Relaxed crystal structures

CsNi2P2 (I4/mmm), relaxed in r2SCAN:
{"group": "I4/mmm", "cell": {"a": 3.887, "c": 13.867}, "sites": [["Cs", "2a", 0, 0, 0], ["Ni", "4d", 0, 0.5, 0.25], ["P", "4e", 0, 0, 0.3256]]}

CsNi2P2 (C2/m), relaxed in r2SCAN:
{"group": "C2/m", "cell": {"a": 5.103, "b": 6.231, "c": 6.961, "beta": 106.47}, "sites": [["Cs", "2a", 0, 0, 0], ["Ni", "4h", 0, 0.2022, 0.5], ["P", "4i", 0.3629, 0, 0.6206]]}

CsCo2P2 (I4/mmm), relaxed in r2SCAN:
{"group": "I4/mmm", "cell": {"a": 3.692, "c": 14.529}, "sites": [["Cs", "2a", 0, 0, 0], ["Co", "4d", 0, 0.5, 0.25], ["P", "4e", 0, 0, 0.33]]}

RbSn2P2 (R-3m), relaxed in r2SCAN:
{"group": "R-3m", "cell": {"a": 3.974, "c": 30.206}, "sites": [["Rb", "3a", 0, 0, 0], ["Sn", "6c", 0, 0, 0.2085], ["P", "6c", 0, 0, 0.417]]}

BaSn2P2 (R-3m), no spin, relaxed in r2SCAN:
{"group": "R-3m", "cell": {"a": 4.189, "c": 27.504}, "sites": [["Ba", "3a", 0, 0, 0], ["Sn", "6c", 0, 0, 0.2097], ["P", "6c", 0, 0, 0.4104]]}

CsPd2P2 (I4/mmm), relaxed in r2SCAN:
{"group": "I4/mmm", "cell": {"a": 4.207, "c": 13.728}, "sites": [["Cs", "2a", 0, 0, 0], ["Pd", "4d", 0, 0.5, 0.25], ["P", "4e", 0, 0, 0.3309]]}

RbNi2P2 (I4/mmm), relaxed in r2SCAN:
{"group": "I4/mmm", "cell": {"a": 3.876, "c": 13.089}, "sites": [["Rb", "2a", 0, 0, 0], ["Ni", "4d", 0, 0.5, 0.25], ["P", "4e", 0, 0, 0.3307]]}

RbNi2P2 (C2/m), relaxed in r2SCAN:
{"group": "C2/m", "cell": {"a": 5.076, "b": 6.204, "c": 6.651, "beta": 107.62}, "sites": [["Rb", "2a", 0, 0, 0], ["Ni", "4h", 0, 0.2028, 0.5], ["P", "4i", 0.3669, 0, 0.6301]]}

RbNi2P2 (Cmcm), relaxed in r2SCAN:
{"group": "Cmcm", "cell": {"a": 6.224, "b": 5.077, "c": 12.649}, "sites": [["Rb", "4c", 0, 0.3016, 0.25], ["Ni", "8e", 0.2973, 0, 0], ["P", "8f", 0, 0.8159, 0.0644]]}

RbPd2P2 (Cmcm), relaxed in r2SCAN:
{"group": "Cmcm", "cell": {"a": 7.031, "b": 5.387, "c": 12.456}, "sites": [["Rb", "4c", 0, 0.3015, 0.25], ["Pd", "8e", 0.3051, 0, 0], ["P", "8f", 0, 0.8313, 0.0608]]}

RbPd2P2 (C2/c), relaxed in r2SCAN:
{"group": "C2/c", "cell": {"a": 7.029, "b": 5.401, "c": 12.524, "beta": 96.38}, "sites": [["Rb", "4e", 0, 0.3008, 0.25], ["Pd", "8f", 0.3052, 0.0012, -0.0019], ["P", "8f", 0.0125, 0.8313, 0.0602]]}

RbPd2P2 (P4/mmm), relaxed in r2SCAN:
{"group": "P4/mmm", "cell": {"a": 4.292, "c": 6.179}, "sites": [["Rb", "1a", 0, 0, 0], ["Pd", "2e", 0, 0.5, 0.5], ["P", "2h", 0.5, 0.5, 0.3176]]}
